Relaxed structures: F-43m BeTe(100) on F-43m ZnTe(110)

10 cells of BeTe(100) on 6 of ZnTe(110), with [02-1] along [001]; the film is strained by +2.3% and −3.6% in the plane and +0.6% along its normal. The learned potential PET-MAD placed the film on the substrate, for up to three pairs of terminations. DFT then relaxed up to 6 Å on each side of the interface, with the rest of the substrate held and the rest of the film rigid, and the same atoms of each slab alone.

The interface (70 Be, 124 Te and 54 Zn atoms), relaxed in r2SCAN+rVV10:
248
Lattice="0 12.1707 0 -12.909 0 0 0 0 51.2" pbc="T T F"
Te -10.761 4.4 6.857
Te -6.458 4.4 6.857
Te -2.155 4.4 6.857
Te -10.761 10.485 6.857
Te -6.458 10.485 6.857
Te -2.155 10.485 6.857
Zn -8.611 5.62 7.585
Zn -4.308 5.62 7.585
Zn -0.005 5.62 7.585
Zn -8.611 11.705 7.585
Zn -4.308 11.705 7.585
Zn -0.005 11.705 7.585
Zn -10.759 3.059 9.118
Zn -6.456 3.059 9.118
Zn -2.153 3.059 9.118
Zn -10.759 9.144 9.118
Zn -6.456 9.144 9.118
Zn -2.153 9.144 9.118
Te -8.609 1.528 9.222
Te -4.306 1.528 9.222
Te -0.003 1.528 9.222
Te -8.609 7.613 9.222
Te -4.306 7.613 9.222
Te -0.003 7.613 9.222
Te -10.757 4.547 11.326
Te -6.454 4.547 11.326
Te -2.151 4.547 11.326
Te -10.757 10.633 11.326
Te -6.454 10.633 11.326
Te -2.151 10.633 11.326
Zn -8.605 6.075 11.369
Zn -4.302 6.075 11.369
Zn 0.001 6.075 11.369
Zn -8.605 12.16 11.369
Zn -4.302 12.16 11.369
Zn 0.001 12.16 11.369
Te -8.606 1.521 13.492
Te -4.303 1.521 13.492
Te 0 1.521 13.492
Zn -10.758 3.043 13.492
Zn -6.455 3.043 13.492
Zn -2.151 3.043 13.492
Te -8.606 7.607 13.492
Te -4.303 7.607 13.492
Te 0 7.607 13.492
Zn -10.758 9.128 13.492
Zn -6.455 9.128 13.492
Zn -2.151 9.128 13.492
Zn -8.606 0 15.643
Zn -4.303 0 15.643
Zn 0 0 15.643
Te -10.758 4.564 15.643
Te -6.455 4.564 15.643
Te -2.151 4.564 15.643
Zn -8.606 6.085 15.643
Zn -4.303 6.085 15.643
Zn 0 6.085 15.643
Te -10.758 10.649 15.643
Te -6.455 10.649 15.643
Te -2.151 10.649 15.643
Te -8.606 1.521 17.795
Te -4.303 1.521 17.795
Te 0 1.521 17.795
Zn -10.758 3.043 17.795
Zn -6.455 3.043 17.795
Zn -2.151 3.043 17.795
Te -8.606 7.607 17.795
Te -4.303 7.607 17.795
Te 0 7.607 17.795
Zn -10.758 9.128 17.795
Zn -6.455 9.128 17.795
Zn -2.151 9.128 17.795
Te -10.816 4.563 19.9
Te -2.183 4.582 19.936
Zn -8.665 6.058 19.902
Te -10.735 10.679 19.919
Te -6.405 10.661 19.897
Te -2.135 10.663 19.917
Zn -12.892 0.007 19.96
Zn -8.552 0.004 19.966
Zn -4.283 0.036 19.958
Te -6.475 4.588 19.956
Zn -4.327 6.123 19.997
Zn -0.03 6.113 19.983
Te -8.669 7.714 21.945
Zn -10.802 3.013 22.004
Zn -2.066 3.009 22.023
Zn -6.461 9.143 22.029
Zn -2.17 9.089 21.999
Te -8.596 1.576 22.08
Te -4.312 1.573 22.129
Zn -6.464 3.08 22.122
Zn -10.873 9.178 22.07
Te -0.028 1.445 22.164
Te -4.286 7.583 22.203
Te -0.002 7.579 22.2
Zn -8.47 5.772 23.554
Zn -4.694 11.743 23.74
Te -11.066 10.878 24.083
Zn -8.8 0.061 24.215
Te -10.454 4.313 24.194
Te -1.85 4.423 24.21
Zn -12.519 5.85 24.201
Te -6.837 10.499 24.183
Te -2.426 10.534 24.173
Te -6.207 4.737 24.29
Zn -0.399 0.114 24.546
Zn -3.933 6.085 24.452
Be -0.464 3.713 26.075
Be -2.526 9.071 26.139
Be -10.277 10.549 26.291
Be -7.242 5.578 26.373
Te -0.4 1.539 26.862
Te -3.211 6.934 26.898
Te -9.275 0.363 27.017
Te -4.256 3.188 27.138
Te -12.277 5.478 27.108
Te -6.987 7.764 27.103
Be -4.863 1.084 27.311
Te -8.339 3.838 27.323
Te -5.449 11.131 27.346
Te -10.801 8.637 27.352
Te -1.496 10.413 27.629
Be -11.343 1.02 28.422
Be -2.435 2.281 28.546
Be -1.198 6.046 28.53
Be -5.097 7.239 28.538
Be -10.179 4.722 28.602
Be -7.449 11.915 28.619
Be -6.309 3.511 28.662
Be -8.824 8.259 28.652
Be -12.557 9.483 28.797
Be -3.547 10.772 28.848
Te -10.838 2.851 29.973
Te -1.754 4.132 29.959
Te -5.599 5.351 30.041
Te -2.974 0.52 30.139
Te -6.885 1.627 30.073
Te -9.494 6.474 30.109
Te -0.469 7.7 30.137
Te -4.314 8.918 30.133
Te -8.163 10.129 30.065
Te -11.946 11.434 30.057
Be -8.863 2.268 31.423
Be -12.73 3.489 31.416
Be -3.681 4.702 31.426
Be -4.96 1.057 31.48
Be -7.535 5.908 31.454
Be -11.406 7.108 31.472
Be -2.38 8.334 31.488
Be -6.249 9.562 31.468
Be -10.067 10.783 31.458
Be -1.01 12.005 31.453
Te -9.47 0.436 32.902
Te -0.433 1.653 32.902
Te -4.306 2.87 32.902
Te -8.179 4.087 32.902
Te -12.052 5.304 32.902
Te -3.015 6.521 32.902
Te -6.888 7.738 32.902
Te -10.761 8.955 32.902
Te -1.724 10.173 32.902
Te -5.597 11.39 32.902
Be -11.407 1.044 34.294
Be -2.371 2.261 34.294
Be -6.243 3.478 34.294
Be -10.116 4.695 34.294
Be -1.08 5.912 34.294
Be -4.952 7.129 34.294
Be -8.825 8.346 34.294
Be -12.698 9.563 34.294
Be -3.662 10.78 34.294
Be -7.534 11.997 34.294
Te -3.015 0.436 35.742
Te -6.888 1.653 35.742
Te -10.761 2.87 35.742
Te -1.724 4.087 35.742
Te -5.597 5.304 35.742
Te -9.47 6.521 35.742
Te -0.433 7.738 35.742
Te -4.306 8.955 35.742
Te -8.179 10.173 35.742
Te -12.052 11.39 35.742
Be -4.952 1.044 37.134
Be -8.825 2.261 37.134
Be -12.698 3.478 37.134
Be -3.662 4.695 37.134
Be -7.534 5.912 37.134
Be -11.407 7.129 37.134
Be -2.371 8.346 37.134
Be -6.243 9.563 37.134
Be -10.116 10.78 37.134
Be -1.08 11.997 37.134
Te -9.47 0.436 38.583
Te -0.433 1.653 38.583
Te -4.306 2.87 38.583
Te -8.179 4.087 38.583
Te -12.052 5.304 38.583
Te -3.015 6.521 38.583
Te -6.888 7.738 38.583
Te -10.761 8.955 38.583
Te -1.724 10.173 38.583
Te -5.597 11.39 38.583
Be -11.407 1.044 39.974
Be -2.371 2.261 39.974
Be -6.243 3.478 39.974
Be -10.116 4.695 39.974
Be -1.08 5.912 39.974
Be -4.952 7.129 39.974
Be -8.825 8.346 39.974
Be -12.698 9.563 39.974
Be -3.662 10.78 39.974
Be -7.534 11.997 39.974
Te -3.015 0.446 41.394
Te -10.761 2.88 41.394
Te -5.597 5.314 41.394
Te -0.433 7.748 41.394
Te -8.179 10.182 41.394
Te -6.904 1.632 41.452
Te -1.74 4.067 41.452
Te -9.485 6.501 41.452
Te -4.322 8.935 41.452
Te -12.067 11.369 41.452
Be -4.881 1.075 42.888
Be -8.874 2.335 42.891
Be -12.626 3.509 42.888
Be -3.711 4.769 42.891
Be -7.462 5.943 42.888
Be -11.456 7.203 42.891
Be -2.299 8.377 42.888
Be -6.293 9.637 42.891
Be -10.044 10.811 42.888
Be -1.129 12.072 42.891
Be -7.409 0.217 43.692
Be -2.245 2.651 43.692
Be -9.991 5.085 43.692
Be -4.827 7.519 43.692
Be -12.572 9.953 43.692
Te -9.562 0.526 44.352
Te -0.305 1.668 44.357
Te -4.399 2.96 44.352
Te -8.05 4.102 44.357
Te -12.144 5.394 44.352
Te -2.887 6.537 44.357
Te -6.981 7.828 44.352
Te -10.632 8.971 44.357
Te -1.817 10.262 44.352
Te -5.469 11.405 44.357

The strained slab of F-43m BeTe(100) alone (70 Be and 70 Te atoms), relaxed in r2SCAN+rVV10:
140
Lattice="0 12.1707 0 -12.909 0 0 0 0 30.24" pbc="T T F"
Te -9.365 0.596 6.515
Te -0.435 1.498 6.517
Te -4.201 3.03 6.515
Te -8.18 3.934 6.52
Te -11.947 5.465 6.514
Te -3.016 6.37 6.518
Te -6.783 7.897 6.515
Te -10.762 8.802 6.519
Te -1.621 10.329 6.514
Te -5.597 11.236 6.519
Be -4.483 0.904 7.105
Be -12.231 3.338 7.102
Be -7.063 5.771 7.109
Be -1.896 8.203 7.109
Be -9.647 10.64 7.107
Be -11.384 0.978 7.942
Be -2.311 2.311 7.942
Be -6.22 3.412 7.943
Be -10.057 4.745 7.943
Be -1.058 5.845 7.942
Be -4.892 7.18 7.943
Be -8.802 8.28 7.942
Be -12.639 9.614 7.942
Be -3.638 10.714 7.943
Be -7.474 12.048 7.943
Te -3.03 0.446 9.437
Te -10.775 2.879 9.436
Te -5.612 5.314 9.437
Te -0.448 7.747 9.437
Te -8.194 10.182 9.436
Te -6.868 1.652 9.476
Te -1.704 4.085 9.476
Te -9.45 6.519 9.476
Te -4.286 8.954 9.477
Te -12.031 11.388 9.476
Be -4.956 1.047 10.838
Be -8.798 2.255 10.829
Be -12.701 3.481 10.837
Be -3.633 4.689 10.829
Be -7.538 5.916 10.838
Be -11.379 7.123 10.829
Be -2.374 8.35 10.838
Be -6.216 9.558 10.829
Be -10.12 10.784 10.838
Be -1.052 11.992 10.829
Te -9.478 0.44 12.281
Te -0.442 1.658 12.281
Te -4.315 2.875 12.281
Te -8.188 4.092 12.281
Te -12.06 5.309 12.281
Te -3.024 6.526 12.281
Te -6.897 7.743 12.281
Te -10.769 8.96 12.281
Te -1.733 10.177 12.281
Te -5.606 11.394 12.281
Be -11.415 1.048 13.673
Be -2.379 2.265 13.673
Be -6.252 3.482 13.673
Be -10.125 4.699 13.673
Be -1.088 5.916 13.673
Be -4.961 7.133 13.673
Be -8.834 8.351 13.673
Be -12.706 9.568 13.673
Be -3.67 10.785 13.673
Be -7.543 12.002 13.673
Te -3.024 0.44 15.122
Te -6.897 1.658 15.122
Te -10.769 2.875 15.122
Te -1.733 4.092 15.122
Te -5.606 5.309 15.122
Te -9.478 6.526 15.122
Te -0.442 7.743 15.122
Te -4.315 8.96 15.122
Te -8.188 10.177 15.122
Te -12.06 11.394 15.122
Be -4.961 1.048 16.513
Be -8.834 2.265 16.513
Be -12.706 3.482 16.513
Be -3.67 4.699 16.513
Be -7.543 5.916 16.513
Be -11.415 7.133 16.513
Be -2.379 8.351 16.513
Be -6.252 9.568 16.513
Be -10.125 10.785 16.513
Be -1.088 12.002 16.513
Te -9.478 0.44 17.962
Te -0.442 1.658 17.962
Te -4.315 2.875 17.962
Te -8.188 4.092 17.962
Te -12.06 5.309 17.962
Te -3.024 6.526 17.962
Te -6.897 7.743 17.962
Te -10.769 8.96 17.962
Te -1.733 10.177 17.962
Te -5.606 11.394 17.962
Be -11.415 1.048 19.354
Be -2.379 2.265 19.354
Be -6.252 3.482 19.354
Be -10.125 4.699 19.354
Be -1.088 5.916 19.354
Be -4.961 7.133 19.354
Be -8.834 8.351 19.354
Be -12.706 9.568 19.354
Be -3.67 10.785 19.354
Be -7.543 12.002 19.354
Te -3.024 0.45 20.774
Te -6.912 1.637 20.831
Te -10.769 2.884 20.774
Te -1.749 4.071 20.831
Te -5.606 5.318 20.774
Te -9.494 6.505 20.831
Te -0.442 7.753 20.774
Te -4.33 8.939 20.831
Te -8.187 10.187 20.774
Te -12.076 11.373 20.831
Be -4.889 1.079 22.267
Be -8.883 2.34 22.271
Be -12.635 3.513 22.267
Be -3.72 4.774 22.271
Be -7.471 5.947 22.267
Be -11.465 7.208 22.271
Be -2.308 8.382 22.267
Be -6.301 9.642 22.271
Be -10.053 10.816 22.267
Be -1.138 12.076 22.271
Be -7.417 0.221 23.072
Be -2.254 2.655 23.072
Be -9.999 5.089 23.072
Be -4.836 7.524 23.072
Be -12.581 9.958 23.072
Te -9.571 0.53 23.731
Te -0.314 1.673 23.736
Te -4.408 2.964 23.731
Te -8.059 4.107 23.736
Te -12.153 5.398 23.731
Te -2.896 6.541 23.736
Te -6.989 7.832 23.731
Te -10.641 8.975 23.736
Te -1.826 10.267 23.731
Te -5.477 11.409 23.736

The interface (70 Be, 124 Te and 54 Zn atoms), relaxed in r2SCAN+rVV10:
248
Lattice="0 12.1707 0 -12.909 0 0 0 0 56" pbc="T T F"
Te -10.761 4.4 7.404
Te -6.458 4.4 7.404
Te -2.155 4.4 7.404
Te -10.761 10.485 7.404
Te -6.458 10.485 7.404
Te -2.155 10.485 7.404
Zn -8.611 5.62 8.132
Zn -4.308 5.62 8.132
Zn -0.005 5.62 8.132
Zn -8.611 11.705 8.132
Zn -4.308 11.705 8.132
Zn -0.005 11.705 8.132
Zn -10.759 3.059 9.665
Zn -6.456 3.059 9.665
Zn -2.153 3.059 9.665
Zn -10.759 9.144 9.665
Zn -6.456 9.144 9.665
Zn -2.153 9.144 9.665
Te -8.609 1.528 9.769
Te -4.306 1.528 9.769
Te -0.003 1.528 9.769
Te -8.609 7.613 9.769
Te -4.306 7.613 9.769
Te -0.003 7.613 9.769
Te -10.757 4.547 11.873
Te -6.454 4.547 11.873
Te -2.151 4.547 11.873
Zn -8.605 6.075 11.916
Zn -4.302 6.075 11.916
Zn 0.001 6.075 11.916
Te -10.757 10.633 11.873
Te -6.454 10.633 11.873
Te -2.151 10.633 11.873
Zn -8.605 12.16 11.916
Zn -4.302 12.16 11.916
Zn 0.001 12.16 11.916
Te -8.606 1.521 14.039
Te -4.303 1.521 14.039
Te 0 1.521 14.039
Zn -10.758 3.043 14.039
Zn -6.455 3.043 14.039
Zn -2.151 3.043 14.039
Te -8.606 7.607 14.039
Te -4.303 7.607 14.039
Te 0 7.607 14.039
Zn -10.758 9.128 14.039
Zn -6.455 9.128 14.039
Zn -2.151 9.128 14.039
Zn -8.606 0 16.191
Zn -4.303 0 16.191
Zn 0 0 16.191
Te -10.758 4.564 16.191
Te -6.455 4.564 16.191
Te -2.151 4.564 16.191
Zn -8.606 6.085 16.191
Zn -4.303 6.085 16.191
Zn 0 6.085 16.191
Te -10.758 10.649 16.191
Te -6.455 10.649 16.191
Te -2.151 10.649 16.191
Te -8.606 1.521 18.342
Te -4.303 1.521 18.342
Te 0 1.521 18.342
Zn -10.758 3.043 18.342
Zn -6.455 3.043 18.342
Zn -2.151 3.043 18.342
Te -8.606 7.607 18.342
Te -4.303 7.607 18.342
Te 0 7.607 18.342
Zn -10.758 9.128 18.342
Zn -6.455 9.128 18.342
Zn -2.151 9.128 18.342
Te -6.465 4.543 20.524
Te -10.755 4.556 20.493
Te -2.152 4.555 20.506
Zn -8.603 6.087 20.48
Zn -4.316 6.071 20.471
Zn 0.001 6.078 20.47
Te -10.746 10.629 20.521
Te -6.445 10.623 20.521
Te -2.154 10.636 20.497
Zn -12.902 12.15 20.465
Zn -8.591 12.153 20.469
Zn -4.306 12.165 20.474
Te -12.906 1.518 22.607
Te -8.591 1.518 22.617
Te -4.301 1.562 22.604
Te -12.901 7.633 22.606
Te -8.606 7.623 22.636
Te -4.319 7.606 22.622
Zn -10.743 3.038 22.664
Zn -2.13 3.078 22.717
Zn -2.171 9.137 22.687
Zn -6.457 3.086 22.762
Zn -10.755 9.174 22.759
Zn -6.459 9.167 22.758
Zn -12.855 5.634 24.224
Zn -4.348 11.752 24.239
Zn -8.572 5.622 24.264
Zn -4.28 5.633 24.286
Zn -8.642 11.741 24.31
Zn -0.026 11.713 24.269
Te -10.724 4.363 24.909
Te -2.207 10.501 24.914
Te -6.428 4.416 25.033
Te -2.099 4.435 24.959
Te -10.786 10.505 25.027
Te -6.477 10.53 25.004
Te -8.588 0.757 28.305
Te -5.999 8.003 28.328
Te -3.498 3.075 28.356
Te -11.176 5.739 28.39
Te -0.78 10.48 28.387
Be -7.187 0.301 30.049
Be -9.995 1.19 30.05
Be -2.051 2.728 30.078
Be -4.861 3.6 30.098
Be -9.779 5.196 30.098
Be -12.595 6.088 30.128
Be -4.601 7.587 30.078
Be -7.4 8.473 30.063
Be -12.31 10.036 30.135
Be -2.219 10.911 30.095
Te -2.132 0.738 31.415
Te -6.035 1.949 31.376
Te -9.894 3.182 31.393
Te -0.861 4.394 31.357
Te -4.713 5.6 31.414
Te -8.58 6.834 31.375
Te -3.424 9.255 31.36
Te -7.293 10.476 31.387
Te -11.145 11.711 31.38
Te -12.467 8.059 31.462
Be -0.177 0.165 32.797
Be -4.093 1.321 32.792
Be -7.946 2.596 32.795
Be -11.843 3.759 32.785
Be -2.767 5.025 32.8
Be -6.665 6.194 32.797
Be -10.501 7.463 32.809
Be -1.517 8.635 32.814
Be -5.344 9.897 32.783
Be -9.233 11.062 32.795
Te -8.59 0.743 34.228
Te -3.43 3.172 34.226
Te -11.172 5.607 34.225
Te -6.006 8.049 34.223
Te -0.846 10.488 34.232
Te -12.463 1.964 34.256
Te -7.302 4.394 34.254
Te -2.139 6.827 34.261
Te -9.876 9.267 34.259
Te -4.719 11.693 34.253
Be -6.654 0.135 35.623
Be -10.527 1.352 35.623
Be -1.491 2.569 35.623
Be -5.363 3.786 35.623
Be -9.236 5.003 35.623
Be -0.2 6.221 35.623
Be -4.072 7.438 35.623
Be -7.945 8.655 35.623
Be -11.818 9.872 35.623
Be -2.782 11.089 35.623
Te -2.135 0.745 37.072
Te -6.008 1.962 37.072
Te -9.881 3.179 37.072
Te -0.844 4.396 37.072
Te -4.717 5.613 37.072
Te -8.59 6.83 37.072
Te -12.463 8.047 37.072
Te -3.426 9.264 37.072
Te -7.299 10.481 37.072
Te -11.172 11.698 37.072
Be -0.2 0.135 38.464
Be -4.072 1.352 38.464
Be -7.945 2.569 38.464
Be -11.818 3.786 38.464
Be -2.782 5.003 38.464
Be -6.654 6.221 38.464
Be -10.527 7.438 38.464
Be -1.491 8.655 38.464
Be -5.363 9.872 38.464
Be -9.236 11.089 38.464
Te -8.59 0.745 39.913
Te -12.463 1.962 39.913
Te -3.426 3.179 39.913
Te -7.299 4.396 39.913
Te -11.172 5.613 39.913
Te -2.135 6.83 39.913
Te -6.008 8.047 39.913
Te -9.881 9.264 39.913
Te -0.844 10.481 39.913
Te -4.717 11.698 39.913
Be -6.654 0.135 41.304
Be -10.527 1.352 41.304
Be -1.491 2.569 41.304
Be -5.363 3.786 41.304
Be -9.236 5.003 41.304
Be -0.2 6.221 41.304
Be -4.072 7.438 41.304
Be -7.945 8.655 41.304
Be -11.818 9.872 41.304
Be -2.782 11.089 41.304
Te -2.135 0.745 42.753
Te -6.008 1.962 42.753
Te -9.881 3.179 42.753
Te -0.844 4.396 42.753
Te -4.717 5.613 42.753
Te -8.59 6.83 42.753
Te -12.463 8.047 42.753
Te -3.426 9.264 42.753
Te -7.299 10.481 42.753
Te -11.172 11.698 42.753
Be -0.231 0.136 44.134
Be -4.044 1.352 44.134
Be -7.976 2.57 44.134
Be -11.79 3.786 44.134
Be -2.812 5.004 44.134
Be -6.626 6.22 44.134
Be -10.558 7.438 44.134
Be -1.462 8.654 44.134
Be -5.394 9.872 44.134
Be -9.208 11.088 44.134
Te -8.592 0.744 45.62
Te -12.466 1.961 45.58
Te -3.428 3.178 45.62
Te -7.302 4.395 45.58
Te -11.173 5.612 45.62
Te -2.138 6.829 45.58
Te -6.01 8.046 45.62
Te -9.884 9.263 45.58
Te -0.846 10.48 45.62
Te -4.72 11.697 45.58
Be -6.485 0.625 46.835
Be -10.703 0.864 46.833
Be -1.321 3.059 46.835
Be -5.539 3.298 46.833
Be -9.067 5.493 46.835
Be -0.375 5.732 46.833
Be -3.903 7.927 46.835
Be -8.121 8.166 46.833
Be -11.649 10.361 46.835
Be -2.957 10.6 46.833
Te -6.023 1.965 48.612
Te -0.86 4.399 48.612
Te -8.605 6.833 48.612
Te -3.441 9.267 48.612
Te -11.187 11.701 48.612

The strained slab of F-43m BeTe(100) alone (70 Be and 70 Te atoms), relaxed in r2SCAN+rVV10:
140
Lattice="0 12.1707 0 -12.909 0 0 0 0 33.6" pbc="T T F"
Te -8.591 0.742 6.668
Te -3.427 3.177 6.667
Te -11.173 5.61 6.665
Te -6.01 8.045 6.665
Te -0.846 10.479 6.667
Be -7.186 0.302 8.402
Be -9.997 1.186 8.401
Be -2.021 2.737 8.401
Be -4.832 3.621 8.4
Be -9.768 5.171 8.4
Be -12.578 6.054 8.399
Be -4.604 7.605 8.399
Be -7.415 8.488 8.399
Be -12.35 10.038 8.4
Be -2.252 10.922 8.4
Te -2.137 0.744 9.731
Te -6.01 1.962 9.686
Te -9.882 3.179 9.731
Te -0.846 4.396 9.686
Te -4.718 5.613 9.731
Te -8.592 6.829 9.686
Te -12.465 8.046 9.731
Te -3.428 9.263 9.686
Te -7.301 10.48 9.731
Te -11.173 11.697 9.686
Be -0.184 0.162 11.113
Be -4.091 1.325 11.113
Be -7.929 2.596 11.114
Be -11.836 3.759 11.113
Be -2.766 5.03 11.114
Be -6.672 6.194 11.113
Be -10.511 7.464 11.113
Be -1.509 8.628 11.113
Be -5.348 9.898 11.113
Be -9.254 11.062 11.113
Te -8.593 0.743 12.542
Te -3.429 3.177 12.542
Te -11.175 5.612 12.541
Te -6.011 8.046 12.541
Te -0.847 10.48 12.542
Te -12.465 1.961 12.572
Te -7.302 4.395 12.572
Te -2.138 6.829 12.572
Te -9.884 9.263 12.572
Te -4.72 11.697 12.572
Be -6.657 0.134 13.935
Be -10.53 1.351 13.935
Be -1.494 2.568 13.935
Be -5.366 3.785 13.935
Be -9.239 5.002 13.935
Be -0.203 6.219 13.935
Be -4.075 7.436 13.935
Be -7.948 8.653 13.935
Be -11.821 9.87 13.935
Be -2.784 11.088 13.935
Te -2.138 0.743 15.384
Te -6.011 1.96 15.384
Te -9.884 3.178 15.384
Te -0.847 4.395 15.384
Te -4.72 5.612 15.384
Te -8.593 6.829 15.384
Te -12.465 8.046 15.384
Te -3.429 9.263 15.384
Te -7.302 10.48 15.384
Te -11.175 11.697 15.384
Be -0.203 0.134 16.776
Be -4.075 1.351 16.776
Be -7.948 2.568 16.776
Be -11.821 3.785 16.776
Be -2.784 5.002 16.776
Be -6.657 6.219 16.776
Be -10.53 7.436 16.776
Be -1.494 8.653 16.776
Be -5.366 9.87 16.776
Be -9.239 11.088 16.776
Te -8.593 0.743 18.224
Te -12.465 1.96 18.224
Te -3.429 3.178 18.224
Te -7.302 4.395 18.224
Te -11.175 5.612 18.224
Te -2.138 6.829 18.224
Te -6.011 8.046 18.224
Te -9.884 9.263 18.224
Te -0.847 10.48 18.224
Te -4.72 11.697 18.224
Be -6.657 0.134 19.616
Be -10.53 1.351 19.616
Be -1.494 2.568 19.616
Be -5.366 3.785 19.616
Be -9.239 5.002 19.616
Be -0.203 6.219 19.616
Be -4.075 7.436 19.616
Be -7.948 8.653 19.616
Be -11.821 9.87 19.616
Be -2.784 11.088 19.616
Te -2.138 0.743 21.065
Te -6.011 1.96 21.065
Te -9.884 3.178 21.065
Te -0.847 4.395 21.065
Te -4.72 5.612 21.065
Te -8.593 6.829 21.065
Te -12.465 8.046 21.065
Te -3.429 9.263 21.065
Te -7.302 10.48 21.065
Te -11.175 11.697 21.065
Be -0.234 0.135 22.446
Be -4.047 1.35 22.446
Be -7.979 2.569 22.446
Be -11.792 3.785 22.446
Be -2.815 5.003 22.446
Be -6.629 6.219 22.446
Be -10.561 7.437 22.446
Be -1.465 8.653 22.446
Be -5.397 9.871 22.446
Be -9.211 11.087 22.446
Te -8.595 0.743 23.932
Te -12.469 1.959 23.892
Te -3.431 3.177 23.932
Te -7.305 4.393 23.892
Te -11.176 5.611 23.932
Te -2.141 6.828 23.892
Te -6.013 8.045 23.932
Te -9.887 9.262 23.892
Te -0.849 10.479 23.932
Te -4.723 11.696 23.892
Be -6.488 0.624 25.147
Be -10.705 0.862 25.145
Be -1.324 3.058 25.147
Be -5.542 3.297 25.145
Be -9.07 5.492 25.147
Be -0.378 5.731 25.145
Be -3.906 7.926 25.147
Be -8.124 8.165 25.145
Be -11.652 10.36 25.147
Be -2.96 10.599 25.145
Te -6.026 1.963 26.924
Te -0.862 4.397 26.924
Te -8.608 6.832 26.924
Te -3.444 9.266 26.924
Te -11.19 11.7 26.924
